Relaxed surfaces of Mg3ZnSe4 (P-43m)

Miller indices refer to the conventional cell with roughly a = 5.9 Å. A slab's termination, or an adsorbate's site, needn't be the most stable one. Unless it was free, the lattice is the bulk crystal's, which may come from another functional.

A (100) slab with Mg2Se4Zn2 beyond the crystal's formula (Mg5Se8Zn3), relaxed in r2SCAN+rVV10:
16
Lattice="5.8575 0 0 0 5.8575 0 0 0 26.035" pbc="T T F"
Zn 0 0 8.474
Se 1.591 1.591 8.54
Se 4.267 4.267 8.54
Mg 2.929 0 10.079
Mg 0 2.929 10.079
Se 4.442 1.416 11.591
Se 1.416 4.442 11.591
Zn 0 0 13.017
Mg 2.929 2.929 13.017
Se 1.416 1.416 14.444
Se 4.442 4.442 14.444
Mg 2.929 0 15.956
Mg 0 2.929 15.956
Se 4.267 1.591 17.495
Se 1.591 4.267 17.495
Zn 0 0 17.561

A (100) slab with Se4Zn2 beyond the crystal's formula (Mg12Se20Zn6), relaxed in r2SCAN+rVV10:
38
Lattice="5.8575 0 0 0 11.715 0 0 0 28.8869" pbc="T T F"
Se 0.781 7.868 7.341
Se 5.077 9.705 7.341
Mg 2.929 8.786 8.621
Zn 0.212 6.355 9.195
Zn 5.645 11.217 9.195
Se 4.388 1.388 9.733
Se 1.469 4.469 9.733
Se 4.24 7.373 10.298
Se 1.618 10.199 10.298
Mg 0 2.929 11.211
Mg 3.057 0.196 11.553
Mg 2.801 5.662 11.553
Mg 0 8.786 11.753
Se 1.393 1.544 12.936
Se 4.464 4.313 12.936
Se 1.431 7.184 13.1
Se 4.427 10.388 13.1
Zn 0 0.156 14.443
Mg 2.929 2.929 14.443
Zn 0 5.701 14.443
Mg 2.929 8.786 14.443
Se 4.427 7.184 15.787
Se 1.431 10.388 15.787
Se 4.464 1.544 15.951
Se 1.393 4.313 15.951
Mg 0 8.786 17.134
Mg 2.801 0.196 17.334
Mg 3.057 5.662 17.334
Mg 0 2.929 17.676
Se 1.618 7.373 18.589
Se 4.24 10.199 18.589
Se 1.469 1.388 19.154
Se 4.388 4.469 19.154
Zn 5.645 6.355 19.691
Zn 0.212 11.217 19.691
Mg 2.929 8.786 20.266
Se 5.077 7.868 21.546
Se 0.781 9.705 21.546

A (100) slab with MgSe4Zn beyond the crystal's formula (Mg10Se16Zn4), relaxed in r2SCAN+rVV10:
30
Lattice="8.2838 0 0 0 8.2838 0 0 0 26.035" pbc="T T F"
Se 2.25 0 8.492
Se 6.034 0 8.492
Se 2.939 4.142 8.702
Se 5.345 4.142 8.702
Zn 0 0 8.761
Mg 2.286 2.01 10.085
Mg 5.997 2.01 10.085
Mg 2.286 6.274 10.085
Mg 5.997 6.274 10.085
Se 0 1.946 11.385
Se 0 6.338 11.385
Se 4.142 2.019 11.808
Se 4.142 6.264 11.808
Mg 0 4.142 12.719
Zn 0 0 13.017
Zn 4.142 4.142 13.017
Mg 4.142 0 13.316
Se 2.019 4.142 14.227
Se 6.264 4.142 14.227
Se 1.946 0 14.65
Se 6.338 0 14.65
Mg 2.01 2.286 15.95
Mg 6.274 2.286 15.95
Mg 2.01 5.997 15.95
Mg 6.274 5.997 15.95
Zn 0 0 17.274
Se 4.142 2.939 17.333
Se 4.142 5.345 17.333
Se 0 2.25 17.543
Se 0 6.034 17.543

A (100) slab with MgSe8Zn beyond the crystal's formula (Mg10Se20Zn4), relaxed in r2SCAN+rVV10:
34
Lattice="8.2838 0 0 0 8.2838 0 0 0 28.8869" pbc="T T F"
Se 5.395 7.989 8.473
Se 3.64 1.163 8.734
Zn 4.101 3.816 9.813
Se 1.746 0.2 9.878
Se 6.367 4.03 9.913
Se 1.861 4.224 9.889
Se 6.769 8.168 10.389
Mg 2.094 6.293 11.369
Mg 1.877 2.214 11.508
Mg 6.213 2.109 11.585
Mg 6.29 5.966 11.582
Se 4.133 6.13 12.931
Se 4.038 2.182 12.961
Se 0.104 6.249 13.038
Se 8.23 2.065 13.149
Mg 4.093 8.275 14.321
Zn 4.103 4.181 14.443
Zn 0.022 8.262 14.443
Mg 0.009 4.191 14.566
Se 6.219 0.054 15.738
Se 2.035 8.18 15.849
Se 6.102 4.246 15.926
Se 2.153 4.15 15.955
Mg 2.317 1.994 17.305
Mg 6.174 2.071 17.302
Mg 6.069 6.407 17.378
Mg 1.991 6.19 17.517
Se 0.115 1.515 18.498
Se 4.254 1.917 18.974
Se 4.06 6.422 18.998
Se 8.084 6.538 19.009
Zn 4.468 4.183 19.073
Se 7.121 4.644 20.153
Se 0.295 2.889 20.414

A (100) slab with MgSe6Zn beyond the crystal's formula (Mg10Se18Zn4), relaxed in r2SCAN+rVV10:
32
Lattice="8.2838 0 0 0 8.2838 0 0 0 28.8869" pbc="T T F"
Se 4.099 7.492 9.07
Zn 4.094 4.747 9.745
Se 1.87 4.179 9.855
Se 6.307 4.184 9.973
Se 2.067 8.165 10.089
Se 6.102 8.167 10.148
Mg 2.073 2.164 11.39
Mg 6.064 2.144 11.473
Mg 1.909 6.062 11.57
Mg 6.209 6.09 11.667
Se 8.241 1.89 12.876
Se 4.033 2.079 13.01
Se 4.029 6.068 13.031
Se 8.242 6.165 13.167
Zn 4.066 4.066 14.443
Mg 3.95 8.224 14.426
Zn 8.26 8.26 14.443
Mg 8.224 3.95 14.461
Se 6.165 8.242 15.72
Se 2.079 4.033 15.877
Se 6.068 4.029 15.856
Se 1.89 8.241 16.011
Mg 6.09 6.209 17.22
Mg 6.062 1.909 17.317
Mg 2.144 6.064 17.414
Mg 2.164 2.073 17.497
Se 8.167 6.102 18.739
Se 8.165 2.067 18.797
Se 4.184 6.307 18.914
Se 4.179 1.87 19.032
Zn 4.747 4.094 19.142
Se 7.492 4.099 19.817
